Relaxed structures: Fm-3m YH2(111) on Pnma NiSi(011)

8 cells of YH2(111) on 3 of NiSi(011), with [1-21] along [01-1]; the film is strained by +4.4% and +2.0% in the plane and −0.8% along its normal. The learned potential PET-MAD placed the film on the substrate, for up to three pairs of terminations. DFT then relaxed up to 6 Å on each side of the interface, with the rest of the substrate held and the rest of the film rigid, and the same atoms of each slab alone.

The interface (64 H, 60 Ni, 60 Si and 32 Y atoms), relaxed in r2SCAN+rVV10:
216
Lattice="0 6.486 0 -15.3269 0 0 0 0 38.4" pbc="T T F"
Si -14.452 1.439 6.781
Si -9.343 1.439 6.781
Si -4.234 1.439 6.781
Si -13.646 4.678 6.772
Si -8.537 4.678 6.772
Si -3.428 4.678 6.772
Ni -12.773 0.145 7.504
Ni -7.664 0.145 7.504
Ni -2.555 0.145 7.504
Ni -10.219 3.39 7.503
Ni -5.11 3.39 7.503
Ni -0.001 3.39 7.503
Ni -15.257 5.998 7.744
Ni -10.148 5.998 7.744
Ni -5.039 5.998 7.744
Ni -12.841 2.756 7.75
Ni -7.732 2.756 7.75
Ni -2.623 2.756 7.75
Si -11.15 1.446 8.426
Si -6.041 1.446 8.426
Si -0.932 1.446 8.426
Si -11.84 4.692 8.423
Si -6.731 4.692 8.423
Si -1.622 4.692 8.423
Si -14.39 2.918 9.488
Si -9.281 2.918 9.488
Si -4.172 2.918 9.488
Si -13.709 6.159 9.487
Si -8.6 6.159 9.487
Si -3.491 6.159 9.487
Ni -12.72 1.607 10.222
Ni -7.611 1.607 10.222
Ni -2.502 1.607 10.222
Ni -10.27 4.851 10.222
Ni -5.161 4.851 10.222
Ni -0.052 4.851 10.222
Ni -15.3 1.036 10.548
Ni -10.191 1.036 10.548
Ni -5.082 1.036 10.548
Ni -12.798 4.28 10.552
Ni -7.689 4.28 10.552
Ni -2.58 4.28 10.552
Si -11.139 2.966 11.333
Si -6.03 2.966 11.333
Si -0.921 2.966 11.333
Si -11.85 6.21 11.331
Si -6.741 6.21 11.331
Si -1.632 6.21 11.331
Si -13.687 1.331 12.274
Si -8.578 1.331 12.274
Si -3.469 1.331 12.274
Si -14.413 4.574 12.274
Si -9.304 4.574 12.274
Si -4.195 4.574 12.274
Ni -10.259 0.033 13.05
Ni -5.15 0.033 13.05
Ni -0.041 0.033 13.05
Ni -12.731 3.276 13.05
Ni -7.622 3.276 13.05
Ni -2.513 3.276 13.05
Ni -15.286 2.69 13.401
Ni -10.177 2.69 13.401
Ni -5.068 2.69 13.401
Ni -12.813 5.933 13.401
Ni -7.704 5.933 13.401
Ni -2.595 5.933 13.401
Si -11.858 1.392 14.177
Si -6.749 1.392 14.177
Si -1.64 1.392 14.177
Si -11.132 4.635 14.177
Si -6.023 4.635 14.177
Si -0.914 4.635 14.177
Si -13.678 3.007 15.138
Si -8.602 3.032 15.129
Si -3.479 2.996 15.125
Si -14.402 6.24 15.125
Si -4.204 6.249 15.138
Si -9.279 6.275 15.13
Ni -10.255 1.718 15.893
Ni -5.147 1.694 15.923
Ni -0.026 1.693 15.902
Ni -12.735 4.938 15.923
Ni -2.529 4.936 15.902
Ni -7.627 4.962 15.893
Ni -12.831 1.12 16.229
Ni -2.608 1.106 16.234
Ni -15.274 4.349 16.235
Ni -5.051 4.362 16.228
Ni -7.712 1.145 16.297
Ni -10.169 4.389 16.296
Si -6.731 3.089 16.938
Si -11.152 6.332 16.94
Si -1.619 3.041 16.975
Si -0.935 6.285 16.973
Si -11.806 3.039 17.064
Si -6.076 6.281 17.065
Si -14.396 1.34 18.019
Si -4.18 1.287 18.03
Si -13.702 4.531 18.031
Si -3.487 4.582 18.018
Si -9.343 1.357 18.053
Si -8.54 4.601 18.053
Ni -12.739 0.019 18.677
Ni -2.475 0.006 18.722
Ni -0.081 3.249 18.726
Ni -5.144 3.26 18.675
Ni -7.624 0.06 18.909
Ni -7.693 2.627 18.898
Ni -10.258 3.304 18.909
Ni -10.19 5.872 18.901
Ni -2.564 2.576 18.961
Ni -15.319 5.818 18.959
Ni -12.796 2.671 19.072
Ni -5.086 5.914 19.074
Si -0.815 1.298 19.734
Si -1.742 4.544 19.733
Si -11.124 1.292 19.776
Si -5.997 1.459 19.755
Si -6.757 4.53 19.775
Si -11.886 4.702 19.753
H -5.985 1.847 21.402
H -11.918 5.085 21.397
H -13.772 2.036 21.744
Y -4.052 3.189 21.677
H -4.134 5.282 21.738
Y -13.855 6.429 21.677
Y -8.062 3.007 21.862
Y -0.355 3.147 21.876
Y -9.847 6.25 21.87
Y -2.225 6.391 21.872
Y -11.8 2.912 22.001
Y -6.105 6.158 22.001
H -2.26 2.087 22.227
H -0.321 5.33 22.235
H -9.897 1.882 22.515
H -8.01 5.125 22.492
H -7.914 0.881 22.606
H -4.219 0.916 22.614
H -9.994 4.124 22.607
H -13.687 4.159 22.612
H -11.881 0.732 22.658
H -0.291 1.004 22.716
H -6.027 3.979 22.66
H -2.29 4.247 22.715
H -8.001 2.998 24.13
H -4.143 3.05 24.06
H -0.33 3.096 24.15
H -9.905 6.239 24.134
H -13.764 6.292 24.06
H -2.25 6.339 24.148
H -11.844 2.998 24.21
H -6.065 6.243 24.209
Y -11.855 0.799 24.907
Y -7.987 0.848 24.914
Y -4.173 0.892 24.892
Y -0.304 0.884 24.915
Y -6.053 4.043 24.907
Y -13.733 4.136 24.892
Y -9.921 4.089 24.915
Y -2.277 4.128 24.915
H -13.736 1.943 25.56
H -9.917 1.904 25.568
H -6.091 1.903 25.569
H -2.238 1.95 25.562
H -11.816 5.145 25.57
H -7.991 5.147 25.567
H -4.172 5.186 25.561
H -0.342 5.192 25.562
H -11.828 0.845 27.109
H -7.997 0.845 27.109
H -4.165 0.845 27.109
H -0.333 0.845 27.109
H -13.744 4.088 27.109
H -9.913 4.088 27.109
H -6.081 4.088 27.109
H -2.249 4.088 27.109
Y -13.743 1.92 27.831
Y -9.911 1.92 27.831
Y -6.08 1.92 27.831
Y -2.248 1.92 27.831
Y -11.827 5.163 27.831
Y -7.995 5.163 27.831
Y -4.164 5.163 27.831
Y -0.332 5.163 27.831
H -11.829 2.991 28.567
H -7.997 2.991 28.567
H -4.165 2.991 28.567
H -0.333 2.991 28.567
H -13.745 6.234 28.567
H -9.913 6.234 28.567
H -6.081 6.234 28.567
H -2.249 6.234 28.567
H -13.75 1.916 30.135
H -9.918 1.916 30.135
H -6.086 1.916 30.135
H -2.255 1.916 30.135
H -11.834 5.159 30.135
H -8.002 5.159 30.135
H -4.171 5.159 30.135
H -0.339 5.159 30.135
Y -11.828 2.988 30.754
Y -7.996 2.988 30.754
Y -4.164 2.988 30.754
Y -0.333 2.988 30.754
Y -13.744 6.231 30.754
Y -9.912 6.231 30.754
Y -6.08 6.231 30.754
Y -2.249 6.231 30.754
H -11.826 0.818 31.65
H -7.994 0.818 31.65
H -4.163 0.818 31.65
H -0.331 0.818 31.65
H -13.742 4.061 31.65
H -9.91 4.061 31.65
H -6.079 4.061 31.65
H -2.247 4.061 31.65

The strained slab of Fm-3m YH2(111) alone (64 H and 32 Y atoms), relaxed in r2SCAN+rVV10:
96
Lattice="0 6.486 0 -15.3269 0 0 0 0 24" pbc="T T F"
H -13.741 1.973 6.752
H -9.909 1.973 6.752
H -6.077 1.973 6.752
H -2.246 1.973 6.752
H -11.825 5.216 6.752
H -7.993 5.216 6.752
H -4.162 5.216 6.752
H -0.33 5.216 6.752
Y -11.825 3.05 7.66
Y -7.993 3.05 7.66
Y -4.161 3.05 7.66
Y -0.33 3.05 7.66
Y -13.741 6.293 7.66
Y -9.909 6.293 7.66
Y -6.077 6.293 7.66
Y -2.245 6.293 7.66
H -11.825 0.872 8.223
H -7.993 0.872 8.223
H -4.162 0.872 8.223
H -0.33 0.872 8.223
H -13.741 4.115 8.223
H -9.909 4.115 8.223
H -6.077 4.115 8.223
H -2.246 4.115 8.223
H -11.824 3.035 9.823
H -7.992 3.035 9.823
H -4.161 3.035 9.823
H -0.329 3.035 9.823
H -13.74 6.278 9.823
H -9.908 6.278 9.823
H -6.076 6.278 9.823
H -2.245 6.278 9.823
Y -11.824 0.859 10.509
Y -7.992 0.859 10.509
Y -4.16 0.859 10.509
Y -0.329 0.859 10.509
Y -13.739 4.102 10.509
Y -9.908 4.102 10.509
Y -6.076 4.102 10.509
Y -2.244 4.102 10.509
H -13.739 1.93 11.257
H -9.908 1.93 11.257
H -6.076 1.93 11.257
H -2.244 1.93 11.257
H -11.823 5.173 11.257
H -7.992 5.173 11.257
H -4.16 5.173 11.257
H -0.328 5.173 11.257
H -11.822 0.855 12.762
H -7.99 0.855 12.762
H -4.159 0.855 12.762
H -0.327 0.855 12.762
H -13.738 4.098 12.762
H -9.906 4.098 12.762
H -6.075 4.098 12.762
H -2.243 4.098 12.762
Y -13.737 1.93 13.483
Y -9.905 1.93 13.483
Y -6.073 1.93 13.483
Y -2.242 1.93 13.483
Y -11.821 5.173 13.483
Y -7.989 5.173 13.483
Y -4.157 5.173 13.483
Y -0.326 5.173 13.483
H -11.822 3 14.22
H -7.991 3 14.22
H -4.159 3 14.22
H -0.327 3 14.22
H -13.738 6.243 14.22
H -9.906 6.243 14.22
H -6.075 6.243 14.22
H -2.243 6.243 14.22
H -13.744 1.925 15.788
H -9.912 1.925 15.788
H -6.08 1.925 15.788
H -2.248 1.925 15.788
H -11.828 5.168 15.788
H -7.996 5.168 15.788
H -4.164 5.168 15.788
H -0.333 5.168 15.788
Y -11.822 2.997 16.407
Y -7.99 2.997 16.407
Y -4.158 2.997 16.407
Y -0.326 2.997 16.407
Y -13.737 6.24 16.407
Y -9.906 6.24 16.407
Y -6.074 6.24 16.407
Y -2.242 6.24 16.407
H -11.82 0.827 17.303
H -7.988 0.827 17.303
H -4.156 0.827 17.303
H -0.325 0.827 17.303
H -13.736 4.07 17.303
H -9.904 4.07 17.303
H -6.072 4.07 17.303
H -2.24 4.07 17.303
